Relaxed structures: Fd-3m TiW(111) [bcc (111)] on R-3m RbHoS2(0001)

3 cells of TiW(111) on 4 of RbHoS2(0001), with [11-2] along [1-210]; the film is strained by +3.6% and +3.6% in the plane and −3.7% along its normal. The learned potential PET-MAD placed the film on the substrate, for up to three pairs of terminations. DFT then relaxed up to 6 Å on each side of the interface, with the rest of the substrate held and the rest of the film rigid, and the same atoms of each slab alone.

The interface (12 Ho, 12 Rb, 24 S, 24 Ti and 24 W atoms), relaxed in r2SCAN+rVV10:
96
Lattice="-8.0449 0 0 4.0225 -6.9671 0 0 0 51.2" pbc="T T F"
Rb -2.035 -3.498 6.635
Rb -4.047 -0.014 6.635
S -4.022 -4.642 8.714
S -0.009 -4.648 8.691
S -6.033 -1.158 8.714
S -2.02 -1.164 8.691
Ho -2.034 -5.817 10.198
Ho 2.021 -5.801 10.16
Ho -4.045 -2.333 10.198
Ho 0.01 -2.317 10.16
S 0.01 -6.958 11.673
S -2.001 -3.474 11.673
S 1.995 -3.49 11.672
S -0.016 -0.006 11.672
Rb -4.022 -4.645 13.986
Rb 0 -4.645 13.986
Rb -6.034 -1.161 13.986
Rb -2.011 -1.161 13.986
S -2.011 -5.806 16.324
S 2.011 -5.806 16.324
S -4.022 -2.322 16.324
S 0 -2.322 16.324
Ho -2.011 -3.484 17.789
Ho 2.011 -3.484 17.789
Ho -4.022 0 17.789
Ho 0 0 17.789
S -4.022 -4.645 19.253
S 0 -4.645 19.253
S -6.034 -1.161 19.253
S -2.011 -1.161 19.253
Rb -2.011 -5.806 21.591
Rb 2.011 -5.806 21.591
Rb -4.022 -2.322 21.591
Rb 0 -2.322 21.591
S -4.021 -6.964 23.919
S -6.026 -3.487 23.918
S -2.029 -3.491 23.934
S -4.019 -0.003 23.921
Ho -4.058 -4.668 25.422
Ho 0.013 -4.636 25.385
Ho -6.042 -1.168 25.382
Ho -1.995 -1.153 25.389
S -2.029 -5.798 26.83
S 0.032 -2.3 26.816
S 1.976 -5.821 26.884
S -4.021 -2.351 26.852
Rb -1.85 -3.418 28.882
Rb -4.2 -0.111 28.888
Ti 0.017 -0.072 31.454
Ti 0.488 -4.977 31.602
Ti -4.094 -2.915 31.581
W -2.471 -5.014 32.482
W 1.454 -2.598 32.507
W -2.527 -0.423 32.494
W -1.182 -2.681 33.145
W -5.191 -0.342 33.141
W 2.853 -5.012 33.175
Ti 0.142 -5.002 34.04
Ti -3.846 -2.646 34.038
Ti 0.178 -0.388 33.994
Ti -2.532 -5.003 34.953
Ti 1.518 -2.686 34.972
Ti -2.503 -0.345 34.959
W 2.851 -5.005 35.822
W -1.174 -2.687 35.825
W -5.207 -0.359 35.826
W 0.181 -4.98 36.698
W -3.841 -2.657 36.698
W 0.181 -0.335 36.698
Ti -2.499 -4.98 37.574
Ti 1.523 -2.658 37.574
Ti -2.499 -0.336 37.574
Ti 2.864 -4.98 38.465
Ti -1.159 -2.657 38.465
Ti -5.181 -0.335 38.465
W 0.182 -4.98 39.343
W -3.841 -2.658 39.343
W 0.182 -0.336 39.343
W -2.5 -4.98 40.227
W 1.522 -2.658 40.227
W -2.5 -0.335 40.227
Ti 2.864 -4.981 41.081
Ti -1.159 -2.658 41.081
Ti -5.181 -0.336 41.081
Ti 0.182 -4.978 42
Ti -3.84 -2.656 42
Ti 0.182 -0.333 42
W -2.497 -4.982 42.921
W 1.526 -2.66 42.921
W -2.497 -0.337 42.921
W 2.868 -4.987 43.582
W -1.155 -2.665 43.582
W -5.177 -0.343 43.582
Ti 0.186 -4.979 44.531
Ti -3.837 -2.656 44.531
Ti 0.186 -0.334 44.531

The strained slab of Fd-3m TiW(111) [bcc (111)] alone (24 Ti and 24 W atoms), relaxed in r2SCAN+rVV10:
48
Lattice="-8.0449 0 0 4.0225 -6.9671 0 0 0 26.88" pbc="T T F"
Ti 0.151 -5.038 6.989
Ti -3.872 -2.716 6.989
Ti 0.151 -0.394 6.989
W -2.533 -5.043 7.931
W 1.489 -2.721 7.931
W -2.533 -0.398 7.931
W 2.834 -5.035 8.572
W -1.188 -2.713 8.572
W -5.211 -0.391 8.572
Ti 0.15 -5.039 9.447
Ti -3.872 -2.717 9.447
Ti 0.15 -0.395 9.447
Ti -2.529 -5.035 10.384
Ti 1.494 -2.713 10.384
Ti -2.529 -0.391 10.384
W 2.832 -5.04 11.245
W -1.191 -2.718 11.245
W -5.213 -0.395 11.245
W 0.167 -5.012 12.119
W -3.856 -2.689 12.119
W 0.167 -0.367 12.119
Ti -2.514 -5.012 12.994
Ti 1.508 -2.69 12.994
Ti -2.514 -0.368 12.994
Ti 2.849 -5.012 13.885
Ti -1.173 -2.689 13.885
Ti -5.196 -0.367 13.885
W 0.167 -5.013 14.764
W -3.855 -2.69 14.764
W 0.167 -0.368 14.764
W -2.515 -5.012 15.648
W 1.507 -2.69 15.648
W -2.515 -0.367 15.648
Ti 2.849 -5.013 16.501
Ti -1.173 -2.69 16.501
Ti -5.196 -0.368 16.501
Ti 0.167 -5.01 17.42
Ti -3.855 -2.688 17.42
Ti 0.167 -0.365 17.42
W -2.512 -5.014 18.342
W 1.511 -2.692 18.342
W -2.511 -0.369 18.342
W 2.853 -5.019 19.003
W -1.17 -2.697 19.003
W -5.192 -0.375 19.003
Ti 0.171 -5.011 19.952
Ti -3.852 -2.688 19.952
Ti 0.171 -0.366 19.952

The interface (12 Ho, 12 Rb, 24 S, 24 Ti and 24 W atoms), relaxed in r2SCAN+rVV10:
96
Lattice="-8.0449 0 0 4.0225 -6.9671 0 0 0 51.84" pbc="T T F"
Rb -2.035 -3.498 6.757
Rb -4.047 -0.014 6.757
S -4.022 -4.642 8.837
S -0.009 -4.648 8.813
S -6.033 -1.158 8.837
S -2.02 -1.164 8.813
Ho -2.034 -5.817 10.321
Ho 2.021 -5.801 10.283
Ho -4.045 -2.333 10.321
Ho 0.01 -2.317 10.283
S 0.01 -6.958 11.796
S -2.001 -3.474 11.796
S 1.995 -3.49 11.795
S -0.016 -0.006 11.795
Rb -4.022 -4.645 14.109
Rb 0 -4.645 14.109
Rb -6.034 -1.161 14.109
Rb -2.011 -1.161 14.109
S -2.011 -5.806 16.447
S 2.011 -5.806 16.447
S -4.022 -2.322 16.447
S 0 -2.322 16.447
Ho -2.011 -3.484 17.912
Ho 2.011 -3.484 17.912
Ho -4.022 0 17.912
Ho 0 0 17.912
S -4.022 -4.645 19.376
S 0 -4.645 19.376
S -6.034 -1.161 19.376
S -2.011 -1.161 19.376
Rb -2.011 -5.806 21.714
Rb 2.011 -5.806 21.714
Rb -4.022 -2.322 21.714
Rb 0 -2.322 21.714
S -4.012 -6.959 24.041
S -6.021 -3.479 24.038
S -2.023 -3.491 24.039
S -4.031 -0.008 24.036
Ho -4.044 -4.652 25.549
Ho 0.012 -4.638 25.505
Ho -6.05 -1.171 25.543
Ho -2 -1.152 25.511
S -0.008 -2.329 26.941
S -2.008 -5.804 26.961
S 1.995 -5.811 26.954
S -4.018 -2.312 26.968
Rb -0.016 -6.945 29.148
Rb -1.988 -3.491 29.096
W -2.973 -6.507 32.253
W 1.049 -4.187 32.255
W -2.971 -1.877 32.3
W 2.389 -6.512 32.948
W -5.662 -1.867 32.947
W -1.624 -4.208 32.952
Ti -0.292 -6.518 33.589
Ti -4.314 -4.193 33.59
Ti -0.29 -1.874 33.595
Ti -2.981 -6.53 34.63
Ti 1.04 -4.209 34.631
Ti -2.982 -1.886 34.65
W 2.374 -6.544 35.509
W -1.649 -4.229 35.516
W -5.676 -1.902 35.509
W -0.312 -6.553 36.341
W -4.335 -4.23 36.341
W -0.312 -1.908 36.34
Ti -2.999 -6.563 37.235
Ti 1.023 -4.241 37.235
Ti -2.999 -1.918 37.235
Ti 2.364 -6.563 38.126
Ti -1.658 -4.24 38.126
Ti -5.681 -1.918 38.126
W -0.318 -6.563 39.004
W -4.34 -4.241 39.004
W -0.318 -1.919 39.004
W -3 -6.563 39.886
W 1.023 -4.24 39.886
W -3 -1.918 39.886
Ti 2.366 -6.562 40.767
Ti -1.657 -4.24 40.767
Ti -5.679 -1.917 40.767
Ti -0.314 -6.562 41.623
Ti -4.336 -4.239 41.623
Ti -0.314 -1.917 41.623
W -2.994 -6.56 42.556
W 1.029 -4.238 42.556
W -2.994 -1.915 42.556
W 2.377 -6.558 43.475
W -1.645 -4.235 43.475
W -5.668 -1.913 43.475
Ti -0.3 -6.557 44.166
Ti -4.323 -4.235 44.166
Ti -0.3 -1.913 44.166
Ti -2.983 -6.555 45.053
Ti 1.039 -4.232 45.053
Ti -2.983 -1.91 45.053

The strained slab of Fd-3m TiW(111) [bcc (111)] alone (24 Ti and 24 W atoms), relaxed in r2SCAN+rVV10:
48
Lattice="-8.0449 0 0 4.0225 -6.9671 0 0 0 25.92" pbc="T T F"
W -2.964 -6.497 6.589
W 1.058 -4.175 6.589
W -2.964 -1.852 6.588
W 2.399 -6.501 7.29
W -1.624 -4.178 7.29
W -5.646 -1.856 7.29
Ti -0.281 -6.499 7.929
Ti -4.304 -4.178 7.929
Ti -0.28 -1.855 7.929
Ti -2.971 -6.512 8.961
Ti 1.051 -4.19 8.961
Ti -2.971 -1.867 8.96
W 2.385 -6.525 9.844
W -1.637 -4.203 9.844
W -5.66 -1.88 9.844
W -0.297 -6.525 10.675
W -4.319 -4.203 10.675
W -0.297 -1.881 10.675
Ti -2.983 -6.532 11.568
Ti 1.04 -4.21 11.568
Ti -2.983 -1.887 11.568
Ti 2.38 -6.532 12.459
Ti -1.642 -4.209 12.459
Ti -5.665 -1.887 12.459
W -0.302 -6.532 13.337
W -4.324 -4.21 13.337
W -0.302 -1.888 13.337
W -2.984 -6.532 14.219
W 1.039 -4.209 14.219
W -2.984 -1.887 14.219
Ti 2.382 -6.531 15.101
Ti -1.641 -4.209 15.101
Ti -5.663 -1.886 15.101
Ti -0.297 -6.531 15.957
Ti -4.32 -4.208 15.957
Ti -0.297 -1.886 15.957
W -2.978 -6.529 16.889
W 1.045 -4.207 16.889
W -2.978 -1.884 16.889
W 2.394 -6.527 17.809
W -1.629 -4.204 17.809
W -5.651 -1.882 17.809
Ti -0.284 -6.526 18.499
Ti -4.306 -4.204 18.499
Ti -0.284 -1.882 18.499
Ti -2.967 -6.524 19.386
Ti 1.055 -4.201 19.386
Ti -2.967 -1.879 19.386

The interface (12 Ho, 12 Rb, 24 S, 24 Ti and 24 W atoms), relaxed in r2SCAN+rVV10:
96
Lattice="-8.0449 0 0 4.0225 -6.9671 0 0 0 51.84" pbc="T T F"
Rb -2.035 -3.498 6.819
Rb -4.047 -0.014 6.819
S -4.022 -4.642 8.898
S -0.009 -4.648 8.875
S -6.033 -1.158 8.898
S -2.02 -1.164 8.875
Ho 2.021 -5.801 10.344
Ho 0.01 -2.317 10.344
Ho -2.034 -5.817 10.382
Ho -4.045 -2.333 10.382
S 0.01 -6.958 11.858
S -2.001 -3.474 11.858
S 1.995 -3.49 11.857
S -0.016 -0.006 11.857
Rb -4.022 -4.645 14.171
Rb 0 -4.645 14.171
Rb -6.034 -1.161 14.171
Rb -2.011 -1.161 14.171
S -2.011 -5.806 16.509
S 2.011 -5.806 16.509
S -4.022 -2.322 16.509
S 0 -2.322 16.509
Ho -2.011 -3.484 17.973
Ho 2.011 -3.484 17.973
Ho -4.022 0 17.973
Ho 0 0 17.973
S -4.022 -4.645 19.438
S 0 -4.645 19.438
S -6.034 -1.161 19.438
S -2.011 -1.161 19.438
Rb -2.011 -5.806 21.776
Rb 2.011 -5.806 21.776
Rb -4.022 -2.322 21.776
Rb 0 -2.322 21.776
S -6.025 -3.48 24.112
S -2.01 -3.492 24.106
S -8.031 -0.002 24.109
S -4.036 -0.01 24.119
Ho -4.028 -4.654 25.585
Ho 0.016 -4.635 25.577
Ho -6.062 -1.181 25.616
Ho -1.992 -1.159 25.569
S -2.007 -5.817 27.048
S 2.034 -5.799 27.007
S -4.025 -2.321 27.025
S -0.027 -2.337 27.058
Rb 0.113 -6.924 29.06
Rb -2.136 -3.55 29.156
Ti 1.78 -3.55 32.086
Ti -1.48 -6.496 32.183
Ti -1.275 -0.938 32.156
Ti -4.231 -5.721 32.949
Ti -0.567 -3.701 33.004
Ti -4.194 -1.581 32.991
W 1.023 -5.993 33.678
W -7.018 -1.354 33.698
W -3.001 -3.688 33.968
W -5.686 -3.693 34.63
W -1.683 -1.343 34.646
W -1.658 -5.984 34.663
Ti -4.369 -6.033 35.557
Ti -0.283 -3.667 35.572
Ti -4.382 -1.333 35.571
Ti 1.018 -6.011 36.363
Ti -7.04 -1.356 36.365
Ti -3.02 -3.687 36.49
W -1.673 -6.009 37.294
W -5.695 -3.687 37.294
W -1.673 -1.365 37.294
W -4.355 -6.009 38.176
W -0.332 -3.686 38.176
W -4.355 -1.364 38.176
Ti 1.009 -6.009 39.051
Ti -3.013 -3.687 39.051
Ti -7.036 -1.365 39.051
Ti -1.672 -6.009 39.942
Ti -5.695 -3.686 39.942
Ti -1.672 -1.364 39.942
W -4.355 -6.01 40.822
W -0.333 -3.687 40.822
W -4.355 -1.365 40.822
W 1.007 -6.01 41.694
W -3.015 -3.688 41.694
W -7.038 -1.365 41.694
Ti -1.674 -6.009 42.569
Ti -5.697 -3.687 42.569
Ti -1.674 -1.365 42.569
Ti -4.352 -6.011 43.589
Ti -0.33 -3.689 43.589
Ti -4.352 -1.366 43.589
W 1.01 -6.016 44.258
W -3.012 -3.693 44.258
W -7.035 -1.371 44.258
W -1.679 -6.011 44.978
W -5.701 -3.689 44.978
W -1.679 -1.367 44.978

The strained slab of Fd-3m TiW(111) [bcc (111)] alone (24 Ti and 24 W atoms), relaxed in r2SCAN+rVV10:
48
Lattice="-8.0449 0 0 4.0225 -6.9671 0 0 0 25.92" pbc="T T F"
Ti -1.361 -6.492 6.564
Ti 1.793 -3.667 6.563
Ti -1.377 -0.881 6.569
Ti -4.184 -5.734 7.348
Ti -0.607 -3.687 7.39
Ti -4.198 -1.615 7.388
W 1.023 -6.004 8.088
W -7.02 -1.359 8.087
W -3.008 -3.698 8.403
W -1.658 -6.003 9.066
W -5.679 -3.681 9.066
W -1.658 -1.359 9.06
Ti -4.361 -6.041 9.966
Ti -0.278 -3.685 9.982
Ti -4.362 -1.327 9.982
Ti 1.027 -6.018 10.773
Ti -7.034 -1.363 10.773
Ti -3.007 -3.696 10.906
W -1.664 -6.016 11.706
W -5.687 -3.693 11.706
W -1.664 -1.371 11.706
W -4.346 -6.015 12.588
W -0.324 -3.693 12.588
W -4.346 -1.37 12.588
Ti 1.018 -6.015 13.464
Ti -3.005 -3.693 13.464
Ti -7.027 -1.371 13.464
Ti -1.664 -6.015 14.355
Ti -5.687 -3.692 14.355
Ti -1.664 -1.37 14.355
W -4.347 -6.016 15.235
W -0.324 -3.693 15.235
W -4.347 -1.371 15.235
W 1.016 -6.016 16.107
W -3.007 -3.694 16.107
W -7.029 -1.371 16.107
Ti -1.666 -6.015 16.982
Ti -5.688 -3.693 16.982
Ti -1.666 -1.371 16.982
Ti -4.344 -6.017 18.002
Ti -0.321 -3.695 18.002
Ti -4.344 -1.372 18.002
W 1.018 -6.022 18.671
W -3.004 -3.7 18.671
W -7.026 -1.377 18.671
W -1.67 -6.018 19.391
W -5.693 -3.695 19.391
W -1.671 -1.373 19.391
